Relaxed structures: Fm-3m TiN(100) on Cc Cu2SnS3(010)

9 cells of TiN(100) on 2 of Cu2SnS3(010), with [01-3] along [001]; the film is strained by +4.2% and −1.6% in the plane and −0.2% along its normal. The learned potential PET-MAD placed the film on the substrate, for up to three pairs of terminations. DFT then relaxed up to 6 Å on each side of the interface, with the rest of the substrate held and the rest of the film rigid, and the same atoms of each slab alone.

The interface (32 Cu, 54 N, 48 S, 16 Sn and 54 Ti atoms), relaxed in r2SCAN+rVV10:
204
Lattice="2.2248 6.2501 0 -11.0003 6.2501 0 0 0 48" pbc="T T F"
S 0.161 2.388 6.915
S -8.749 5.657 6.859
S -2.137 5.657 6.859
S -4.227 8.638 6.915
Sn -1.891 3.401 7.536
Sn -6.279 9.652 7.536
Cu -10.649 6.534 7.591
Cu -4.036 6.534 7.591
S -5.553 5.451 8.83
S 1.06 5.451 8.83
Cu -5.503 3.141 8.861
Cu 1.11 3.141 8.861
Cu -7.748 6.211 8.854
Cu -1.135 6.211 8.854
S -3.368 2.287 9.059
S -7.755 8.537 9.059
Sn -4.311 6.194 10.74
Sn -8.699 12.444 10.74
S -0.02 2.453 10.783
Cu -2.226 3.19 10.837
S -8.634 5.476 10.847
S -2.022 5.476 10.847
S -4.408 8.703 10.783
Cu -6.613 9.44 10.837
Cu -7.717 6.321 12.743
Cu -1.105 6.321 12.743
S -3.13 2.352 12.781
S -5.52 5.59 12.842
S 1.092 5.59 12.842
S -7.517 8.602 12.781
Sn -5.417 3.088 12.878
Sn -9.805 9.338 12.878
S -8.83 5.463 14.545
S -2.217 5.463 14.545
Cu -2.14 3.183 14.66
Cu -10.947 6.308 14.689
Cu -4.334 6.308 14.689
Cu -6.528 9.433 14.66
S -0.023 2.338 14.804
S -4.411 8.588 14.804
S -3.326 2.464 16.507
Sn -7.611 6.213 16.472
Sn -0.999 6.213 16.472
S -7.714 8.715 16.507
Cu -5.523 3.196 16.606
Cu 1.089 3.196 16.606
S -5.324 5.477 16.568
S 1.289 5.477 16.568
Cu -0.023 0.071 18.476
S 0.177 2.352 18.514
Cu -4.411 6.321 18.476
S -4.211 8.602 18.514
Sn -2.111 3.088 18.61
S -8.827 5.59 18.575
S -2.214 5.59 18.575
Sn -6.499 9.338 18.61
S -5.523 5.463 20.278
S 1.089 5.463 20.278
Cu -5.447 3.183 20.393
Cu -7.641 6.308 20.422
Cu -1.028 6.308 20.422
Cu -9.835 9.433 20.393
S -3.33 2.338 20.537
S -7.717 8.588 20.537
S -0.02 2.465 22.24
Sn -10.917 6.213 22.205
Sn -4.305 6.213 22.205
S -4.408 8.715 22.24
Cu -2.217 3.196 22.339
S -8.63 5.477 22.301
S -2.017 5.477 22.301
Cu -6.605 9.446 22.339
Cu -1.057 6.431 24.122
S -3.141 2.439 24.246
Cu -7.695 6.299 24.212
S 1.049 5.554 24.268
S -5.504 5.652 24.335
S -7.46 8.549 24.264
Sn -9.745 9.299 24.318
Sn -5.452 3.136 24.393
S -8.948 5.324 25.82
S -2.217 5.665 25.898
Cu -2.094 3.405 26.021
S -0.112 2.265 26.134
Cu -4.344 6.482 26.225
Cu -8.784 12.468 26.193
Cu -6.627 9.296 26.331
S -4.317 8.779 26.479
Cu -9.763 9.539 27.603
Cu -4.842 3.654 27.752
S -2.819 2.705 28.034
S 1.035 5.443 28.047
Sn -8.032 5.738 28.008
Sn -1.288 6.495 27.993
S -7.935 8.37 28.042
S -5.482 5.776 28.055
N 0.335 2.56 30.523
Ti -8.354 8.76 30.468
Ti -1.976 2.598 30.555
N -1.913 4.628 30.619
Ti 0.479 4.624 30.557
Ti -6.125 6.707 30.637
N -4.037 6.731 30.649
N -6.196 8.812 30.626
N -8.413 10.885 30.609
N -4.137 2.545 30.684
N -6.281 4.622 30.695
Ti -4.129 4.624 30.651
N -8.471 6.745 30.661
Ti -1.953 6.677 30.703
Ti -10.73 6.768 30.651
N 0.344 6.753 30.67
Ti -4.048 8.826 30.735
Ti -6.268 10.913 30.663
N 0.353 4.644 32.634
N -10.674 6.734 32.647
Ti -4.04 2.557 32.734
N -1.864 2.558 32.654
Ti 0.335 2.577 32.667
N -4.071 4.634 32.682
Ti -1.852 4.623 32.698
Ti -6.282 4.658 32.738
N -6.256 6.731 32.678
Ti -4.063 6.71 32.747
N -1.856 6.716 32.72
Ti 0.351 6.732 32.682
Ti -8.466 6.755 32.688
N -8.458 8.812 32.651
Ti -6.286 8.808 32.722
N -4.054 8.81 32.706
Ti -8.449 10.868 32.685
N -6.251 10.902 32.695
N -4.073 2.556 34.839
Ti -1.873 2.566 34.784
N 0.344 2.563 34.806
N -6.271 4.645 34.839
Ti -4.062 4.642 34.793
N -1.852 4.638 34.821
Ti 0.362 4.633 34.77
Ti -10.676 6.74 34.763
N -8.466 6.733 34.821
Ti -6.258 6.729 34.782
N -4.054 6.726 34.841
Ti -1.841 6.716 34.792
N 0.354 6.725 34.819
Ti -8.438 8.808 34.796
N -6.253 8.815 34.829
Ti -4.062 8.81 34.803
N -8.451 10.896 34.815
Ti -6.257 10.902 34.787
Ti -4.07 2.561 36.926
N -1.862 2.561 36.898
Ti 0.338 2.561 36.926
Ti -6.267 4.645 36.926
N -4.059 4.644 36.898
Ti -1.859 4.645 36.926
N 0.349 4.644 36.898
N -10.665 6.727 36.898
Ti -8.465 6.728 36.926
N -6.257 6.727 36.898
Ti -4.056 6.728 36.926
N -1.848 6.727 36.898
Ti 0.352 6.728 36.926
N -8.454 8.811 36.898
Ti -6.254 8.812 36.926
N -4.046 8.811 36.898
Ti -8.451 10.895 36.926
N -6.243 10.894 36.898
N -4.066 2.559 39.019
Ti -1.862 2.559 38.998
N 0.342 2.559 39.019
N -6.263 4.642 39.019
Ti -4.06 4.643 38.998
N -1.855 4.642 39.019
Ti 0.349 4.643 38.998
Ti -10.666 6.726 38.998
N -8.461 6.726 39.019
Ti -6.257 6.726 38.998
N -4.052 6.726 39.019
Ti -1.849 6.726 38.998
N 0.356 6.726 39.019
Ti -8.454 8.809 38.998
N -6.25 8.809 39.019
Ti -4.046 8.809 38.998
N -8.447 10.892 39.019
Ti -6.243 10.893 38.998
Ti -4.065 2.559 40.989
Ti 0.344 2.559 40.989
Ti -6.262 4.642 40.989
Ti -1.854 4.642 40.989
Ti -8.459 6.725 40.989
Ti -4.051 6.725 40.989
Ti 0.357 6.725 40.989
Ti -6.248 8.809 40.989
Ti -8.446 10.892 40.989
N -1.859 2.56 41.161
N -4.057 4.644 41.161
N 0.352 4.644 41.161
N -10.662 6.727 41.161
N -6.254 6.727 41.161
N -1.846 6.727 41.161
N -8.451 8.81 41.161
N -4.043 8.811 41.161
N -6.24 10.894 41.161

The strained slab of Fm-3m TiN(100) alone (54 N and 54 Ti atoms), relaxed in r2SCAN+rVV10:
108
Lattice="2.2248 6.2501 0 -11.0003 6.2501 0 0 0 24" pbc="T T F"
N -4.056 2.568 6.703
N 0.353 2.568 6.703
N -6.253 4.651 6.703
N -1.845 4.651 6.703
N -8.45 6.735 6.703
N -4.042 6.735 6.703
N 0.367 6.735 6.703
N -6.239 8.818 6.703
N -8.436 10.901 6.703
Ti -1.851 2.568 6.869
Ti -4.048 4.651 6.869
Ti 0.36 4.651 6.869
Ti -10.654 6.735 6.869
Ti -6.246 6.734 6.869
Ti -1.838 6.735 6.869
Ti -8.444 8.818 6.869
Ti -4.035 8.818 6.869
Ti -6.232 10.901 6.869
N -1.851 2.568 8.835
N -4.049 4.651 8.835
N 0.36 4.651 8.835
N -10.654 6.735 8.835
N -6.246 6.735 8.835
N -1.838 6.735 8.835
N -8.443 8.818 8.835
N -4.035 8.818 8.835
N -6.232 10.902 8.835
Ti -4.054 2.568 8.869
Ti 0.352 2.568 8.869
Ti -6.254 4.651 8.869
Ti -1.844 4.652 8.869
Ti -8.449 6.735 8.869
Ti -4.042 6.735 8.869
Ti 0.365 6.735 8.869
Ti -6.239 8.818 8.869
Ti -8.436 10.902 8.869
Ti -1.851 2.568 10.923
Ti -4.048 4.652 10.923
Ti 0.359 4.651 10.922
Ti -10.654 6.735 10.923
Ti -6.247 6.734 10.922
Ti -1.837 6.735 10.922
Ti -8.443 8.818 10.922
Ti -4.036 8.818 10.923
Ti -6.232 10.901 10.922
N -4.056 2.568 10.974
N 0.353 2.568 10.974
N -6.252 4.651 10.974
N -1.844 4.652 10.974
N -8.45 6.735 10.974
N -4.042 6.735 10.974
N 0.367 6.735 10.974
N -6.239 8.818 10.974
N -8.436 10.902 10.974
N -1.849 2.568 13.04
N -4.046 4.651 13.04
N 0.362 4.651 13.04
N -10.652 6.735 13.04
N -6.244 6.735 13.04
N -1.835 6.735 13.04
N -8.441 8.818 13.04
N -4.033 8.818 13.04
N -6.23 10.901 13.04
Ti -4.057 2.569 13.068
Ti 0.351 2.569 13.068
Ti -6.254 4.652 13.068
Ti -1.846 4.652 13.068
Ti -8.452 6.736 13.068
Ti -4.043 6.736 13.068
Ti 0.365 6.736 13.068
Ti -6.241 8.819 13.068
Ti -8.438 10.902 13.068
Ti -1.849 2.567 15.141
Ti -4.047 4.65 15.141
Ti 0.362 4.65 15.141
Ti -10.653 6.733 15.141
Ti -6.244 6.733 15.141
Ti -1.836 6.733 15.141
Ti -8.441 8.817 15.141
Ti -4.033 8.817 15.141
Ti -6.23 10.9 15.141
N -4.053 2.566 15.162
N 0.355 2.566 15.162
N -6.25 4.65 15.162
N -1.842 4.65 15.162
N -8.448 6.733 15.162
N -4.039 6.733 15.162
N 0.369 6.733 15.162
N -6.237 8.816 15.162
N -8.434 10.9 15.162
Ti -4.052 2.566 17.131
Ti 0.357 2.566 17.131
Ti -6.249 4.649 17.131
Ti -1.841 4.649 17.131
Ti -8.447 6.733 17.131
Ti -4.038 6.733 17.131
Ti 0.37 6.733 17.131
Ti -6.235 8.816 17.131
Ti -8.433 10.899 17.131
N -1.846 2.568 17.303
N -4.044 4.651 17.303
N 0.365 4.651 17.303
N -10.649 6.735 17.303
N -6.241 6.735 17.303
N -1.833 6.735 17.303
N -8.438 8.818 17.303
N -4.03 8.818 17.303
N -6.227 10.901 17.303

The interface (32 Cu, 54 N, 48 S, 16 Sn and 54 Ti atoms), relaxed in r2SCAN+rVV10:
204
Lattice="2.2248 6.2501 0 -11.0003 6.2501 0 0 0 50.4" pbc="T T F"
S -5.373 5.85 7.209
S 1.24 5.85 7.209
Cu -7.228 5.852 8.194
Cu -0.615 5.852 8.194
Sn -0.016 0.063 9.289
Sn -4.404 6.313 9.289
S 0.069 2.545 9.441
S -4.319 8.795 9.441
S -8.751 5.454 9.608
S -2.138 5.454 9.608
Cu -1.909 3.302 10.097
Cu -6.296 9.552 10.097
S -3.175 2.267 11.549
S -5.464 5.602 11.505
S 1.149 5.602 11.505
Cu -7.658 6.237 11.462
Cu -1.045 6.237 11.462
S -7.562 8.518 11.549
Sn -5.431 3.097 11.568
Sn -9.818 9.347 11.568
S -8.83 5.463 13.249
S -2.217 5.463 13.249
Cu -2.14 3.183 13.364
Cu -10.947 6.308 13.393
Cu -4.334 6.308 13.393
Cu -6.528 9.433 13.364
S -0.023 2.338 13.508
S -4.411 8.588 13.508
S -3.326 2.464 15.211
Sn -7.611 6.213 15.175
Sn -0.999 6.213 15.175
S -7.714 8.715 15.211
Cu -5.523 3.196 15.31
Cu 1.089 3.196 15.31
S -5.324 5.477 15.272
S 1.289 5.477 15.272
Cu -0.023 0.071 17.18
S 0.177 2.352 17.218
Cu -4.411 6.321 17.18
S -4.211 8.602 17.218
Sn -2.111 3.088 17.314
S -8.827 5.59 17.279
S -2.214 5.59 17.279
Sn -6.499 9.338 17.314
S -5.523 5.463 18.982
S 1.089 5.463 18.982
Cu -5.447 3.183 19.097
Cu -7.641 6.308 19.126
Cu -1.028 6.308 19.126
Cu -9.835 9.433 19.097
S -3.33 2.338 19.241
S -7.717 8.588 19.241
S -0.02 2.465 20.943
Sn -10.917 6.213 20.908
Sn -4.305 6.213 20.908
S -4.408 8.715 20.943
Cu -2.217 3.196 21.043
S -8.63 5.477 21.005
S -2.017 5.477 21.005
Cu -6.605 9.446 21.043
Cu -7.717 6.321 22.913
Cu -1.105 6.321 22.913
S -3.13 2.352 22.951
Sn -5.417 3.088 23.047
S -5.52 5.59 23.012
S 1.092 5.59 23.012
S -7.517 8.602 22.951
Sn -9.805 9.338 23.047
S -8.83 5.463 24.715
S -2.217 5.463 24.715
Cu -2.14 3.183 24.829
Cu -6.528 9.433 24.829
Cu -10.947 6.308 24.859
Cu -4.334 6.308 24.859
S -0.041 2.346 24.989
S -4.412 8.598 24.989
S -3.416 2.587 26.595
Sn -1.002 6.351 26.599
S -7.739 8.608 26.622
S 1.248 5.481 26.737
S -5.449 5.588 26.732
Cu -5.613 3.315 26.809
Cu -9.863 9.406 26.8
Sn -7.936 5.953 27.012
Cu -4.224 6.724 28.189
Cu -0.1 0.296 28.497
Sn -2.077 3.37 28.547
S -2.211 5.827 28.731
S -4.44 8.866 28.743
S 0.187 2.489 28.834
Sn -6.879 9.527 28.762
S -7.565 7.464 30.018
S -8.185 11.285 30.041
S -3.484 2.501 30.228
Cu -9.787 7.369 30.478
Cu -3.461 9.331 30.613
N -5.64 3.272 32.529
N -7.803 5.344 32.544
N -3.398 5.354 32.536
N -10.049 7.452 32.48
Ti -7.739 7.461 32.473
Ti -7.776 11.566 32.508
Ti -3.332 3.285 32.569
N -1.201 3.274 32.554
Ti 0.941 3.296 32.641
N 0.948 5.358 32.564
N -5.577 7.431 32.577
N -7.784 9.512 32.594
Ti -1.269 1.169 32.663
Ti -5.64 5.383 32.667
Ti -1.204 5.357 32.688
Ti -3.404 7.378 32.69
N -1.205 7.389 32.66
Ti -5.603 9.512 32.656
N -1.204 1.181 34.637
N -3.414 3.269 34.642
N 0.986 3.267 34.621
N -5.624 5.353 34.636
Ti -9.967 7.423 34.634
N -7.811 7.439 34.614
N -5.586 9.525 34.632
N -7.795 11.603 34.607
Ti -5.578 3.274 34.664
Ti -1.254 3.26 34.684
Ti -3.412 5.331 34.687
N -1.196 5.349 34.656
Ti -7.869 5.371 34.654
Ti 1.055 5.354 34.672
Ti -5.649 7.439 34.684
N -3.41 7.434 34.652
Ti -1.197 7.453 34.699
Ti -7.791 9.515 34.66
Ti -1.221 1.187 36.73
Ti -3.411 3.275 36.746
Ti 1.018 3.267 36.721
Ti -5.606 5.354 36.729
Ti -7.809 7.438 36.747
Ti -3.392 7.44 36.735
Ti -5.619 9.522 36.733
Ti -7.791 11.61 36.734
N -5.623 3.272 36.772
N -1.203 3.269 36.785
Ti -1.214 5.346 36.752
N -7.815 5.357 36.773
N -3.408 5.357 36.788
N 1 5.352 36.78
N -10.012 7.438 36.76
N -5.606 7.439 36.786
N -1.195 7.435 36.794
N -7.803 9.523 36.778
N -1.215 1.187 38.849
N -3.412 3.27 38.849
N 0.996 3.27 38.849
N -5.609 5.354 38.849
N -1.201 5.354 38.849
N -7.807 7.437 38.849
N -3.398 7.437 38.849
N -5.596 9.52 38.849
N -7.793 11.604 38.849
Ti -5.62 3.271 38.877
Ti -1.211 3.271 38.877
Ti -7.817 5.355 38.877
Ti -3.409 5.355 38.877
Ti 1 5.355 38.877
Ti -10.014 7.438 38.877
Ti -5.606 7.438 38.877
Ti -1.198 7.438 38.877
Ti -7.803 9.521 38.877
Ti -1.215 1.186 40.95
Ti -3.412 3.269 40.95
Ti 0.996 3.269 40.95
Ti -5.61 5.352 40.95
Ti -1.201 5.352 40.95
Ti -7.807 7.436 40.95
Ti -3.398 7.436 40.95
Ti -5.596 9.519 40.95
Ti -7.793 11.602 40.95
N -5.616 3.269 40.971
N -1.207 3.269 40.971
N -7.813 5.352 40.971
N -3.405 5.352 40.971
N 1.004 5.352 40.971
N -10.01 7.435 40.971
N -5.602 7.436 40.971
N -1.194 7.436 40.971
N -7.799 9.519 40.971
Ti -5.615 3.268 42.94
Ti -1.206 3.268 42.94
Ti -7.812 5.352 42.94
Ti -3.404 5.352 42.94
Ti 1.005 5.352 42.94
Ti -10.009 7.435 42.94
Ti -5.601 7.435 42.94
Ti -1.192 7.435 42.94
Ti -7.798 9.518 42.94
N -1.212 1.187 43.112
N -3.409 3.27 43.112
N 0.999 3.27 43.112
N -5.606 5.354 43.112
N -1.198 5.354 43.112
N -7.804 7.437 43.112
N -3.395 7.437 43.112
N -5.593 9.52 43.112
N -7.79 11.604 43.112
